Relaxed point defects in AlGaAsSb (I212121)

Each is one defect in a periodic cell, named by the atoms that it adds and removes. Nearby atoms may have rearranged, and its site needn't be the most stable one. Unless it was free, the lattice is the bulk crystal's, which may come from another functional.

One interstitial Sb atom (Al12As12Ga12Sb13, charge +1), loosely relaxed in r2SCAN+rVV10:
49
Lattice="8.8492 2.9492 5.8743 8.8492 -2.9492 -5.8743 0 11.7968 0" pbc="T T T"
As 8.803 4.447 -4.364
Sb 8.508 -1.566 -4.189
Al 10.063 2.933 -2.917
Al 7.523 5.903 -2.866
Al 10.234 8.775 -2.819
Al 7.313 0.206 -2.718
As 3.479 1.247 -1.635
Sb 11.777 4.365 -1.486
As 14.695 7.411 -1.452
As 14.625 1.433 -1.438
Sb 5.926 4.422 -1.401
As 8.88 7.316 -1.404
As 2.924 7.39 -1.403
Sb 5.935 10.216 -1.379
Sb 11.773 10.339 -1.4
As 8.822 1.518 -1.346
Ga 2.306 2.77 -0.24
Ga 13.181 2.755 0.034
Ga 10.304 5.942 0.023
Ga 4.453 6.092 0
Ga 16.169 6.148 0.026
Ga 13.171 8.638 0.023
Ga 15.899 11.72 0.046
Ga 10.299 0.138 0.076
Ga 7.378 2.84 0.123
Ga 7.457 8.647 0.06
Ga 1.452 8.698 0.069
Ga 4.588 11.794 0.166
Sb 14.753 4.432 1.353
Sb 2.981 4.509 1.506
As 11.75 7.293 1.483
As 5.899 7.376 1.47
Sb 2.952 10.29 1.532
Sb 8.844 10.306 1.543
As 5.925 1.476 1.555
As 11.729 1.488 1.554
Sb 8.841 4.448 1.578
Sb 14.561 10.161 1.599
Al 13.271 5.945 2.839
Al 10.575 8.858 2.937
Al 4.529 2.921 2.958
Al 7.117 5.894 2.98
Al 4.597 8.819 2.969
Al 7.234 11.81 3.014
Al 13.054 11.815 3
Al 10.489 3.008 3.08
Sb 8.697 7.584 4.303
Sb 8.828 13.287 4.516
As 8.975 5.083 5.098

One interstitial Sb atom (Al12As12Ga12Sb13, charge +3), relaxed in r2SCAN+rVV10:
49
Lattice="8.8492 2.9492 5.8743 8.8492 -2.9492 -5.8743 0 11.7968 0" pbc="T T T"
As 8.84 -1.474 -4.423
As 8.838 4.403 -4.422
Al 10.164 2.945 -2.966
Al 7.557 5.928 -2.997
Al 10.103 8.803 -2.986
Al 7.506 -0.051 -2.949
Sb 5.771 4.57 -1.607
Sb 11.916 10.149 -1.62
As 8.834 1.464 -1.517
As 14.699 1.495 -1.46
Sb 11.77 4.411 -1.503
As 2.929 7.35 -1.467
As 8.832 7.357 -1.475
Sb 5.868 10.288 -1.509
As 3.027 1.555 -1.367
As 14.686 7.233 -1.388
Ga 10.5 -0.036 -0.211
Ga 7.233 2.992 -0.226
Ga 10.375 6.078 -0.075
Ga 7.299 8.651 -0.07
Ga 4.454 0.081 -0.012
Ga 16.15 0.223 0.011
Ga 1.46 2.827 0.031
Ga 13.267 2.878 -0.021
Ga 16.249 5.974 0.022
Ga 4.379 6.066 0.033
Ga 1.517 8.642 0.033
Ga 13.295 8.659 0.04
Sb 8.836 10.201 1.447
Sb 14.742 10.332 1.435
As 5.93 1.453 1.459
Sb 8.861 1.456 1.519
As 11.809 1.48 1.464
Sb 2.955 4.407 1.478
Sb 14.749 4.414 1.506
Sb 8.845 4.52 1.457
As 5.888 7.363 1.456
As 11.777 7.369 1.452
Sb 2.942 10.323 1.465
Al 4.622 2.968 2.919
Al 13.079 5.894 2.888
Al 4.558 8.811 2.908
Al 13.082 11.744 2.94
Al 7.151 5.916 2.968
Al 10.504 8.798 2.975
Al 10.597 3.069 3.073
Al 7.107 11.624 3.066
Sb 8.842 7.337 4.397
Sb 8.823 13.247 4.528

One interstitial Sb atom (Al12As12Ga12Sb13, charge -1), relaxed in r2SCAN+rVV10:
49
Lattice="8.8492 2.9492 5.8743 8.8492 -2.9492 -5.8743 0 11.7968 0" pbc="T T T"
As 8.87 4.491 -4.444
As 8.795 -1.529 -4.321
Al 10.156 2.991 -3.005
Al 7.479 5.872 -2.963
Al 7.497 0.002 -2.94
Al 10.15 8.824 -2.911
As 8.831 1.54 -1.566
Sb 11.809 4.482 -1.557
Sb 5.766 10.272 -1.629
As 14.815 1.458 -1.483
Sb 5.86 4.394 -1.459
As 8.844 7.292 -1.511
Sb 11.875 10.278 -1.52
As 2.936 1.436 -1.441
As 2.956 7.287 -1.361
As 14.715 7.431 -1.409
Ga 10.647 0.47 -0.375
Ga 7.105 8.489 -0.294
Ga 13.477 3.021 -0.144
Ga 4.471 0.122 -0.029
Ga 7.406 2.815 -0.021
Ga 10.323 6.015 -0.002
Ga 16.271 6.095 -0.019
Ga 1.519 8.75 0.007
Ga 16.188 0.124 0.08
Ga 1.439 2.681 0.09
Ga 4.302 5.864 0.074
Ga 13.226 8.662 0.086
As 12.001 1.748 1.303
As 5.989 1.434 1.415
As 5.772 7.213 1.442
Sb 8.861 4.42 1.464
Sb 14.812 4.547 1.484
As 11.717 7.371 1.508
Sb 14.655 10.331 1.512
Sb 2.985 10.364 1.478
Sb 2.904 4.275 1.571
Sb 7.93 9.387 1.922
Sb 9.926 11.35 1.875
Al 12.837 11.749 2.82
Al 4.688 2.882 2.93
Al 10.496 2.922 2.902
Al 7.254 5.909 2.941
Al 4.655 8.882 2.9
Al 7.277 11.775 2.922
Al 13.047 5.891 2.956
Al 10.437 8.865 2.963
Sb 8.905 7.296 4.509
Sb 8.821 13.319 4.463

One interstitial Sb atom (Al12As12Ga12Sb13, charge -3), loosely relaxed in r2SCAN+rVV10:
49
Lattice="8.8492 2.9492 5.8743 8.8492 -2.9492 -5.8743 0 11.7968 0" pbc="T T T"
As 8.92 -1.38 -4.392
As 8.819 4.343 -4.353
Al 7.534 0.023 -2.917
Al 10.216 2.944 -2.909
Al 7.538 5.874 -2.936
Al 10.194 8.916 -2.927
Sb 11.972 10.545 -1.763
Sb 5.768 4.382 -1.623
As 8.885 1.463 -1.461
As 2.945 7.358 -1.479
As 8.885 7.39 -1.5
As 14.885 7.366 -1.514
Sb 5.928 10.231 -1.5
Sb 11.877 4.402 -1.427
As 14.633 1.629 -1.255
As 3.175 1.29 -1.223
Ga 13.53 9.055 -0.298
Ga 7.065 2.585 -0.23
Ga 10.682 6.38 -0.206
Ga 10.431 0.102 -0.078
Ga 16.273 0.314 0.009
Ga 1.659 2.765 0.029
Ga 16.255 5.944 0.016
Ga 4.472 6.07 -0.038
Ga 1.374 8.613 0
Ga 7.443 8.697 -0.013
Ga 4.358 11.527 0.147
Ga 13.201 2.845 0.245
As 12.192 7.752 1.179
As 5.791 1.156 1.392
As 5.926 7.436 1.441
Sb 8.974 10.29 1.414
Sb 3.067 4.483 1.481
Sb 14.897 10.437 1.457
As 11.738 1.431 1.563
Sb 14.717 4.485 1.583
Sb 2.805 10.112 1.617
Sb 7.629 3.737 1.962
Sb 10.284 5.333 2.101
Al 5.046 3.164 2.691
Al 12.819 5.875 2.811
Al 10.632 8.769 2.816
Al 13.118 11.74 2.917
Al 7.324 11.764 2.865
Al 7.108 5.994 3.036
Al 4.638 8.828 2.986
Al 10.562 2.97 3.082
Sb 8.961 7.347 4.392
Sb 8.832 13.299 4.436

One interstitial Sb atom (Al12As12Ga12Sb13, charge +2, atomic moments summing to 0.5 μB), relaxed in r2SCAN+rVV10:
49
Lattice="8.8492 2.9492 5.8743 8.8492 -2.9492 -5.8743 0 11.7968 0" pbc="T T T"
As 8.822 -1.473 -4.418
As 8.85 4.398 -4.409
Al 7.555 5.908 -2.987
Al 10.09 8.803 -2.978
Al 7.522 -0.025 -2.926
Al 10.15 2.942 -2.932
Sb 5.794 4.523 -1.59
Sb 11.854 10.186 -1.583
As 8.838 1.464 -1.471
As 14.738 1.469 -1.529
Sb 11.811 4.383 -1.488
As 2.956 7.363 -1.488
As 8.823 7.351 -1.469
Sb 5.876 10.324 -1.47
As 2.969 1.545 -1.425
As 14.692 7.268 -1.408
Ga 10.528 0.033 -0.108
Ga 7.182 2.901 -0.147
Ga 10.378 6.049 -0.083
Ga 4.351 0.096 -0.021
Ga 16.148 0.212 0.001
Ga 1.436 2.82 0.014
Ga 13.385 2.851 -0.037
Ga 16.251 6.011 0.011
Ga 4.393 6.056 0.01
Ga 1.527 8.615 0.035
Ga 7.319 8.677 -0.049
Ga 13.275 8.668 0.018
As 5.774 1.456 1.434
As 11.978 1.485 1.431
Sb 8.839 4.492 1.428
As 5.887 7.37 1.445
As 11.771 7.367 1.442
Sb 14.757 10.308 1.43
Sb 2.913 4.434 1.458
Sb 14.782 4.439 1.496
Sb 8.84 10.22 1.486
Sb 2.917 10.302 1.474
Sb 8.866 1.451 1.627
Al 4.539 2.971 2.905
Al 7.18 5.914 2.925
Al 13.078 5.892 2.878
Al 4.56 8.813 2.913
Al 13.161 11.759 2.942
Al 10.642 3.004 2.976
Al 10.51 8.799 2.976
Al 7.044 11.705 3.006
Sb 8.829 7.349 4.393
Sb 8.837 13.24 4.558

One interstitial Sb atom (Al12As12Ga12Sb13, charge -2, atomic moments summing to 0.4 μB), relaxed in r2SCAN+rVV10:
49
Lattice="8.8492 2.9492 5.8743 8.8492 -2.9492 -5.8743 0 11.7968 0" pbc="T T T"
As 8.911 -1.385 -4.402
As 8.837 4.356 -4.34
Al 10.203 8.917 -2.956
Al 7.526 0.018 -2.927
Al 10.224 2.939 -2.915
Al 7.545 5.882 -2.935
Sb 11.946 10.483 -1.681
Sb 5.789 4.373 -1.629
As 8.902 1.444 -1.481
Sb 11.897 4.401 -1.464
As 2.967 7.356 -1.462
As 8.879 7.422 -1.53
As 14.877 7.366 -1.503
Sb 5.916 10.269 -1.477
As 3.081 1.338 -1.273
As 14.686 1.603 -1.293
Ga 7.131 2.607 -0.251
Ga 10.671 6.375 -0.278
Ga 13.523 8.986 -0.223
Ga 10.42 0.108 -0.055
Ga 16.291 0.262 0.009
Ga 1.608 2.81 0.032
Ga 4.499 6.049 -0.041
Ga 16.245 5.988 0.045
Ga 1.43 8.604 0.039
Ga 7.445 8.715 -0.017
Ga 4.348 11.644 0.118
Ga 13.218 2.821 0.191
As 12.114 7.699 1.246
As 5.821 1.229 1.4
As 5.97 7.4 1.428
Sb 8.951 10.313 1.428
As 11.748 1.444 1.546
Sb 3.07 4.474 1.477
Sb 14.882 10.433 1.474
Sb 14.704 4.476 1.558
Sb 2.867 10.147 1.6
Sb 7.751 3.651 1.981
Sb 10.126 5.348 1.995
Al 4.924 3.092 2.786
Al 12.821 5.858 2.824
Al 10.59 8.812 2.856
Al 7.319 11.787 2.897
Al 13.119 11.764 2.936
Al 10.525 2.969 3.025
Al 7.174 5.963 3.009
Al 4.678 8.814 2.961
Sb 8.924 7.391 4.427
Sb 8.885 13.259 4.471

One interstitial Ga atom (Al12As12Ga13Sb12, charge +1), relaxed in r2SCAN+rVV10:
49
Lattice="8.8492 2.9492 5.8743 8.8492 -2.9492 -5.8743 0 11.7968 0" pbc="T T T"
Ga 8.828 7.337 -4.582
As 8.841 -1.463 -4.436
As 8.834 4.411 -4.424
Al 7.517 -0.007 -2.946
Al 10.137 2.939 -2.927
Al 7.459 5.832 -2.854
Al 10.181 8.864 -2.887
As 8.837 1.449 -1.472
As 2.94 1.464 -1.461
As 14.641 1.556 -1.528
Sb 11.747 4.434 -1.472
As 3.022 7.287 -1.541
As 14.721 7.338 -1.466
Sb 5.892 10.317 -1.483
Sb 5.858 4.337 -1.431
As 8.825 7.352 -1.422
Sb 11.807 10.337 -1.45
Ga 16.1 0.251 -0.107
Ga 1.599 8.62 -0.095
Ga 10.313 0.142 0.001
Ga 4.452 0.163 -0.023
Ga 1.469 2.819 -0.026
Ga 7.393 2.766 0.018
Ga 13.223 2.854 0.01
Ga 4.437 6.002 0.013
Ga 10.292 6.036 0.024
Ga 16.212 6.022 -0.018
Ga 7.359 8.719 0.004
Ga 13.245 8.667 -0.02
As 5.895 7.366 1.438
As 5.899 1.473 1.48
As 11.781 1.48 1.457
Sb 2.916 4.43 1.465
Sb 8.832 4.409 1.479
Sb 14.739 4.426 1.468
As 11.789 7.357 1.458
Sb 3.01 10.331 1.468
Sb 8.842 10.324 1.471
Sb 14.69 10.305 1.454
Al 4.551 2.948 2.907
Al 10.501 2.967 2.923
Al 7.194 5.911 2.907
Al 13.081 5.873 2.927
Al 4.584 8.793 2.944
Al 10.469 8.817 2.908
Al 7.158 11.747 2.929
Al 13.101 11.823 2.919
Sb 8.821 13.277 4.321
Sb 8.832 7.362 4.383

One interstitial Al atom (Al13As12Ga12Sb12, charge +1), relaxed in r2SCAN+rVV10:
49
Lattice="8.8492 2.9492 5.8743 8.8492 -2.9492 -5.8743 0 11.7968 0" pbc="T T T"
Al 8.818 7.33 -4.609
As 8.848 -1.487 -4.434
As 8.83 4.443 -4.43
Al 7.52 -0.017 -2.951
Al 10.132 2.951 -2.935
Al 10.175 8.853 -2.884
Al 7.459 5.837 -2.839
As 3.05 7.272 -1.553
As 8.842 1.446 -1.481
As 2.939 1.466 -1.46
As 14.623 1.575 -1.536
Sb 11.728 4.443 -1.463
As 14.712 7.334 -1.473
Sb 5.891 10.32 -1.478
Sb 5.865 4.325 -1.422
As 8.824 7.356 -1.419
Sb 11.812 10.336 -1.448
Ga 16.088 0.269 -0.122
Ga 1.62 8.609 -0.117
Ga 10.32 0.145 -0.003
Ga 4.449 0.165 -0.019
Ga 1.464 2.817 -0.024
Ga 7.399 2.752 0.02
Ga 13.21 2.867 0.011
Ga 4.446 5.992 0.016
Ga 10.277 6.041 0.043
Ga 16.211 6.029 -0.023
Ga 7.362 8.725 0.011
Ga 13.249 8.668 -0.019
As 5.894 7.368 1.437
As 5.898 1.474 1.486
As 11.783 1.479 1.461
Sb 2.911 4.432 1.463
Sb 8.828 4.397 1.49
Sb 14.745 4.426 1.467
As 11.796 7.356 1.46
Sb 2.993 10.333 1.468
Sb 8.85 10.331 1.475
Sb 14.709 10.302 1.453
Al 4.545 2.953 2.907
Al 10.501 2.961 2.931
Al 7.194 5.917 2.907
Al 13.087 5.87 2.929
Al 4.571 8.786 2.941
Al 10.477 8.816 2.907
Al 7.155 11.745 2.932
Al 13.114 11.824 2.914
Sb 8.82 13.271 4.336
Sb 8.833 7.366 4.383

One interstitial Al atom (Al13As12Ga12Sb12, charge +2, atomic moments summing to 0.5 μB), loosely relaxed in r2SCAN+rVV10:
49
Lattice="8.8492 2.9492 5.8743 8.8492 -2.9492 -5.8743 0 11.7968 0" pbc="T T T"
Al 8.828 7.334 -4.622
As 8.839 -1.507 -4.427
As 8.835 4.452 -4.444
Al 7.514 -0.021 -2.935
Al 10.134 2.953 -2.932
Al 7.467 5.823 -2.823
Al 10.186 8.886 -2.838
As 3.039 7.279 -1.559
As 2.943 1.473 -1.464
As 8.839 1.452 -1.485
As 14.638 1.56 -1.54
Sb 11.746 4.419 -1.465
As 14.709 7.334 -1.482
Sb 5.882 10.325 -1.463
Sb 5.848 4.333 -1.426
As 8.825 7.361 -1.429
Sb 11.833 10.352 -1.425
Ga 16.089 0.271 -0.116
Ga 1.62 8.592 -0.114
Ga 4.435 0.178 -0.019
Ga 10.306 0.155 0.004
Ga 1.469 2.803 -0.024
Ga 7.395 2.76 0.011
Ga 13.23 2.853 0.02
Ga 4.435 6.002 0.02
Ga 10.303 6.026 0.021
Ga 16.2 6.03 -0.033
Ga 13.259 8.648 -0.016
Ga 7.346 8.726 0.011
As 5.881 7.375 1.441
Sb 14.733 10.305 1.445
As 5.894 1.472 1.478
As 11.79 1.475 1.462
Sb 2.901 4.429 1.462
Sb 8.827 4.407 1.479
Sb 14.758 4.423 1.469
As 11.791 7.356 1.456
Sb 2.959 10.334 1.461
Sb 8.844 10.326 1.472
Al 4.55 2.953 2.895
Al 10.513 2.971 2.925
Al 7.197 5.924 2.906
Al 13.087 5.869 2.911
Al 4.554 8.789 2.946
Al 10.465 8.809 2.907
Al 7.148 11.74 2.925
Al 13.123 11.832 2.922
Sb 8.823 13.265 4.341
Sb 8.833 7.36 4.397

One interstitial Al atom (Al33As32Ga32Sb32, charge +3), loosely relaxed in r2SCAN+rVV10:
129
Lattice="0 -11.7968 -11.7487 0 11.7968 -11.7487 11.7989 0 -11.7487" pbc="T T T"
As 11.759 1.436 -33.753
Sb 8.844 1.469 -30.828
As 11.782 4.411 -30.826
Ga 10.324 -0.145 -29.373
As 8.859 -1.469 -27.893
Sb 5.905 1.484 -27.887
Sb 11.79 1.464 -27.889
Sb 11.782 7.34 -27.894
Al 10.161 -2.955 -26.425
Al 7.541 0.006 -26.43
Al 10.155 2.951 -26.437
Sb 11.784 -7.35 -24.98
As 8.849 -4.422 -24.952
Sb 5.909 -1.484 -24.98
Sb 11.792 -1.463 -24.972
As 2.961 1.452 -24.972
As 8.854 1.475 -24.959
Sb 5.919 4.403 -24.992
As 8.869 7.349 -24.977
Ga 10.298 -5.764 -23.481
Ga 7.369 -3.095 -23.492
Ga 4.419 0.101 -23.504
Ga 10.326 0.147 -23.492
Ga 7.378 2.793 -23.506
Ga 10.364 6.043 -23.512
As 5.902 1.451 -22.063
Sb 8.887 4.402 -22.071
Sb 8.832 -7.38 -22.023
As 5.897 -4.425 -22.035
As 11.785 -4.415 -22.038
Sb 2.946 -1.489 -22.027
Sb 8.844 -1.468 -22.035
As 5.898 7.386 -22.008
Sb 8.849 10.321 -21.991
Al 10.46 -8.846 -20.558
Al 7.195 -5.902 -20.563
Al 4.589 -2.958 -20.563
Al 10.464 -2.947 -20.563
Al 1.313 -0.03 -20.561
Al 7.197 -0.02 -20.565
Al 4.572 2.855 -20.589
Al 10.514 2.958 -20.562
Al 4.459 5.894 -20.553
Al 7.377 5.901 -20.555
Al 10.519 8.847 -20.56
As 5.898 -7.373 -19.084
Sb 2.951 -4.429 -19.101
Sb 8.831 -4.419 -19.104
As 0.004 -1.478 -19.074
As 5.894 -1.481 -19.089
As 11.766 -1.444 -19.107
Sb 2.922 1.469 -19.084
Sb 8.846 1.478 -19.131
As 5.901 4.409 -19.113
As 5.91 10.349 -19.05
Sb 8.891 7.409 -19.047
Ga 7.368 -8.701 -17.625
Ga 4.42 -6.043 -17.634
Ga 10.289 -6.037 -17.643
Ga 1.487 -2.816 -17.63
Ga 7.369 -2.805 -17.625
Ga 4.423 -0.156 -17.638
Ga 10.294 -0.118 -17.617
Ga 1.449 3.079 -17.615
Ga 10.358 5.755 -17.611
Ga 7.387 9.014 -17.606
Ga 7.466 3.008 -17.523
Ga 4.419 5.752 -17.501
As 2.949 -7.373 -16.165
As 8.845 -7.375 -16.16
Sb 5.89 -4.424 -16.166
As 2.944 -1.468 -16.167
As 8.839 -1.472 -16.164
Sb 11.79 1.482 -16.161
Sb 0.008 -4.412 -16.141
Sb 5.865 1.462 -16.141
As 2.92 4.393 -16.14
As 8.869 4.451 -16.139
Sb 5.924 7.396 -16.132
As 2.969 10.342 -16.147
Al 4.245 -8.844 -14.701
Al 1.646 -5.903 -14.706
Al 7.534 -5.887 -14.713
Al 4.257 -2.948 -14.716
Al 10.155 -2.938 -14.699
Al 1.645 0.001 -14.684
Al 7.545 0.002 -14.691
Al 4.253 2.942 -14.656
Al 10.153 2.929 -14.682
Al 1.645 5.904 -14.666
Al 7.537 5.896 -14.658
Al 4.251 8.84 -14.669
As 2.924 -4.398 -13.231
Sb 5.87 -1.464 -13.233
Sb 11.794 -1.488 -13.223
As 2.944 1.465 -13.199
As 8.836 1.471 -13.208
Sb 0.008 4.409 -13.23
Sb 5.891 4.424 -13.214
As 2.95 7.372 -13.205
Ga 1.312 -9.157 -11.883
Ga 4.42 -5.753 -11.87
Ga 1.45 -3.083 -11.756
Ga 7.465 -3.008 -11.846
Ga 10.301 0.116 -11.772
Ga 7.364 2.805 -11.752
Ga 1.472 8.701 -11.752
Ga 4.428 0.155 -11.736
Ga 1.48 2.81 -11.742
Ga 4.423 6.04 -11.742
Sb 2.876 -7.409 -10.361
Sb 2.929 -1.471 -10.29
As 0.004 1.476 -10.285
As 5.896 1.481 -10.279
Sb 2.949 4.427 -10.277
As 0.007 7.371 -10.284
Al 1.238 -5.902 -8.812
Al 4.577 -2.85 -8.78
Al 1.316 0.018 -8.81
Al 7.201 0.019 -8.807
Al 4.588 2.963 -8.813
Al 1.317 5.895 -8.813
Sb 2.88 -4.388 -7.271
Sb 2.947 1.49 -7.35
As 0.005 4.427 -7.335
Ga 4.416 -0.1 -5.871
Ga 1.473 3.095 -5.875
Ga 1.319 -2.648 -5.734
Al 1.613 0.001 -2.943

Sb in place of one Al atom (Al31As32Ga32Sb33, charge +2), relaxed in r2SCAN+rVV10:
128
Lattice="0 -11.7968 -11.7487 0 11.7968 -11.7487 11.7989 0 -11.7487" pbc="T T T"
As 11.709 -1.593 -30.733
Ga 10.27 -0.099 -29.324
Sb 11.778 -4.441 -27.885
As 8.827 -1.482 -27.888
Sb 11.797 1.466 -27.876
Al 10.155 -2.946 -26.42
Al 7.529 0.02 -26.429
Al 10.144 2.954 -26.427
Sb 11.78 -7.364 -24.978
As 8.845 -4.424 -24.954
Sb 5.893 -1.486 -24.971
Sb 11.797 -1.479 -24.96
As 8.85 1.473 -24.952
As 8.846 7.371 -24.96
Ga 4.48 0.227 -23.556
Ga 10.326 -5.746 -23.491
Ga 7.38 -3.089 -23.49
Ga 10.328 0.144 -23.494
Ga 7.388 2.829 -23.509
Ga 10.317 6.025 -23.515
Sb 3.055 -1.54 -22.162
As 11.731 -10.226 -22.13
Sb 8.842 -7.373 -22.042
As 5.898 -4.429 -22.04
Sb 8.854 -1.475 -22.028
As 5.928 1.484 -22.034
As 11.796 1.472 -22.029
Sb 8.854 4.428 -22.02
As 11.793 7.349 -22.036
Al 7.205 -5.907 -20.559
Al 10.491 -2.944 -20.558
Al 7.227 -0.003 -20.561
Al 10.491 2.949 -20.563
Al 4.633 2.999 -20.614
Al 7.205 5.899 -20.57
Al 10.441 8.806 -20.613
Al 10.451 -8.807 -20.52
Al 4.624 -2.982 -20.519
Sb 1.346 0 -20.541
Sb 8.832 -10.323 -19.099
As 5.898 -7.378 -19.088
Sb 2.949 -4.443 -19.104
Sb 8.852 -4.43 -19.109
As 5.923 -1.481 -19.085
As 11.796 -1.473 -19.086
Sb 8.856 1.473 -19.096
As 5.902 4.432 -19.069
As 11.797 4.419 -19.086
Sb 8.839 7.368 -19.075
As 5.894 10.322 -19.082
Sb 3.076 1.564 -18.96
Ga 7.369 -8.698 -17.619
Ga 4.433 -6.048 -17.622
Ga 10.312 -6.032 -17.618
Ga 1.529 -2.87 -17.57
Ga 7.39 -2.83 -17.622
Ga 4.479 -0.218 -17.564
Ga 10.325 -0.146 -17.627
Ga 1.422 3.135 -17.565
Ga 7.39 3.087 -17.629
Ga 10.323 5.741 -17.627
Ga 4.417 5.775 -17.622
Ga 7.36 8.994 -17.62
Sb 5.895 -10.327 -16.166
As 2.942 -7.368 -16.171
As 8.847 -7.373 -16.159
Sb 5.896 -4.427 -16.155
Sb 11.797 -4.418 -16.161
As 8.846 -1.474 -16.168
As 8.847 4.423 -16.155
As 2.95 -1.486 -16.127
Sb 5.903 1.49 -16.145
As 2.957 4.437 -16.146
Sb 5.896 7.376 -16.142
Al 4.274 -8.828 -14.715
Al 1.653 -5.898 -14.684
Al 7.537 -5.895 -14.69
Al 4.27 -2.971 -14.666
Al 10.14 -2.964 -14.704
Al 1.64 -0.001 -14.659
Al 7.535 -0.014 -14.689
Al 4.249 2.944 -14.674
Al 10.158 2.938 -14.696
Al 1.622 5.906 -14.685
Al 7.54 5.901 -14.684
Al 4.243 8.851 -14.694
Sb 11.793 -1.475 -13.256
As 2.955 -10.305 -13.248
Sb 5.898 -7.369 -13.224
As 2.943 -4.427 -13.199
Sb 5.892 -1.47 -13.215
As 2.95 1.473 -13.2
As 8.837 1.477 -13.219
Sb 0.003 4.413 -13.221
Sb 5.899 4.423 -13.224
As 2.95 7.372 -13.21
Ga 1.532 -8.933 -11.801
Ga 4.439 -5.746 -11.757
Ga 7.361 -3.1 -11.762
Ga 10.284 0.089 -11.795
Ga 1.406 8.666 -11.798
Ga 1.474 -3.09 -11.739
Ga 4.419 0.138 -11.738
Ga 1.468 2.799 -11.744
Ga 7.361 2.802 -11.75
Ga 4.421 6.028 -11.748
Sb 2.951 -7.349 -10.276
As -0.001 -4.422 -10.279
As 5.897 -4.418 -10.28
Sb 2.944 -1.473 -10.272
Sb 8.825 -1.474 -10.281
As 5.896 1.474 -10.284
Sb 2.949 4.415 -10.283
Al 1.309 -5.883 -8.805
Al 4.585 -2.942 -8.813
Al 1.304 -0.003 -8.811
Al 7.189 -0.003 -8.811
Al 4.588 2.949 -8.813
Al 1.308 5.875 -8.818
Sb 2.946 1.475 -7.358
As 0.001 -7.36 -7.331
Sb 2.949 -4.413 -7.344
Ga 1.471 -2.8 -5.88
Ga 4.413 -0.137 -5.887
Ga 1.48 3.086 -5.886
As 2.948 -1.472 -4.419
Sb -0.001 1.478 -4.413
Al 1.641 0.007 -2.962

Sb in place of one Ga atom (Al32As32Ga31Sb33, charge +2), relaxed in r2SCAN+rVV10:
128
Lattice="0 -11.7968 -11.7487 0 11.7968 -11.7487 11.7989 0 -11.7487" pbc="T T T"
As 11.662 1.377 -33.69
As 11.788 -1.489 -30.816
Sb 8.837 1.458 -30.828
As 11.793 4.429 -30.801
Ga 10.325 -0.144 -29.355
Sb 11.789 -4.433 -27.902
As 8.846 -1.476 -27.9
Sb 5.9 1.46 -27.908
Sb 11.791 1.472 -27.889
Al 10.161 -2.945 -26.431
Al 7.547 0.008 -26.429
Al 10.156 2.951 -26.429
Sb 11.715 -7.251 -25.079
As 8.835 -4.417 -24.969
Sb 5.907 -1.486 -24.984
Sb 11.793 -1.463 -24.974
As 3.06 1.4 -25.046
As 8.852 1.476 -24.955
Sb 5.931 4.423 -24.968
As 8.855 7.372 -24.955
Ga 7.368 -3.091 -23.489
Ga 10.328 0.15 -23.494
Ga 7.401 2.81 -23.487
Ga 10.334 6.035 -23.503
Ga 10.267 -5.703 -23.445
Ga 4.483 0.089 -23.45
Sb 8.823 -7.378 -22.036
As 5.892 -4.424 -22.035
As 11.796 -4.398 -22.035
Sb 2.944 -1.49 -22.03
Sb 8.845 -1.467 -22.036
As 5.918 1.48 -22.028
Sb 8.86 4.431 -22.02
As 5.913 7.384 -22.014
As 11.795 7.368 -22.03
Sb 8.832 10.304 -22.006
Sb 3.053 4.567 -21.922
Al 7.201 -5.888 -20.559
Al 4.597 -2.948 -20.555
Al 10.471 -2.933 -20.556
Al 7.217 -0.01 -20.551
Al 10.494 2.948 -20.562
Al 7.22 5.89 -20.553
Al 10.493 8.837 -20.556
Al 10.433 -8.789 -20.507
Al 1.344 -0.046 -20.514
Al 4.626 2.909 -20.515
As 5.902 -7.373 -19.091
Sb 2.945 -4.421 -19.107
Sb 8.843 -4.419 -19.096
As 5.897 -1.472 -19.082
Sb 2.939 1.483 -19.077
Sb 8.854 1.477 -19.099
As 5.904 4.43 -19.071
Sb 2.96 7.371 -19.086
Sb 8.847 7.376 -19.086
As 5.898 10.322 -19.082
Ga 7.374 -8.689 -17.621
Ga 4.439 -6.018 -17.647
Ga 10.304 -6.02 -17.607
Ga 1.491 -2.812 -17.621
Ga 7.374 -2.804 -17.625
Ga 10.313 -0.152 -17.636
Ga 4.426 -0.148 -17.619
Ga 1.469 3.091 -17.592
Ga 7.379 3.077 -17.621
Ga 4.421 5.75 -17.606
Ga 10.322 5.747 -17.635
Ga 7.374 8.994 -17.62
As 2.957 -7.363 -16.193
As 8.847 -7.372 -16.151
Sb 5.9 -4.417 -16.154
As 2.946 -1.47 -16.156
As 8.847 -1.473 -16.161
Sb 5.889 1.478 -16.155
As 8.85 4.426 -16.158
Sb 5.898 7.377 -16.153
As 2.947 4.425 -16.148
Sb 0.001 7.372 -16.143
Al 4.307 -8.786 -14.736
Al 7.547 -5.879 -14.695
Al 1.711 -5.848 -14.733
Al 10.146 -2.957 -14.697
Al 4.271 -2.935 -14.696
Al 1.642 0.006 -14.683
Al 7.523 -0.006 -14.703
Al 4.253 2.943 -14.683
Al 10.121 2.891 -14.726
Al 1.636 5.898 -14.678
Al 7.529 5.896 -14.688
Al 4.251 8.838 -14.686
As 2.95 -4.39 -13.208
Sb 5.894 -1.465 -13.216
As 2.946 1.476 -13.21
As 8.819 1.473 -13.213
Sb 0.002 4.418 -13.22
Sb 5.887 4.431 -13.227
As 2.949 7.37 -13.209
Sb 0.002 10.3 -13.223
Ga 4.497 -5.692 -11.819
Ga 7.368 -3.092 -11.769
Ga 10.259 0.076 -11.808
Ga 4.419 0.15 -11.751
Ga 7.338 2.809 -11.758
Sb 1.473 -8.974 -11.729
Ga 1.469 -3.054 -11.748
Ga 1.472 2.803 -11.75
Ga 4.419 6.038 -11.745
Ga 1.471 8.683 -11.747
Sb 2.951 -1.463 -10.273
As 0.001 1.476 -10.283
As 5.891 1.475 -10.282
Sb 2.944 4.421 -10.283
Al 1.244 -5.852 -8.763
Al 4.582 -2.935 -8.81
Al 1.302 0 -8.812
Al 7.193 0.003 -8.813
Al 4.586 2.96 -8.817
Al 1.311 5.893 -8.818
Sb 2.952 1.474 -7.359
As 0 -1.476 -7.338
As 0 4.425 -7.343
Ga 1.461 -2.81 -5.872
Ga 4.413 -0.14 -5.89
Ga 1.482 3.092 -5.904
As 2.955 -1.481 -4.418
Sb 0.003 1.478 -4.431
Al 1.595 -0.034 -2.982
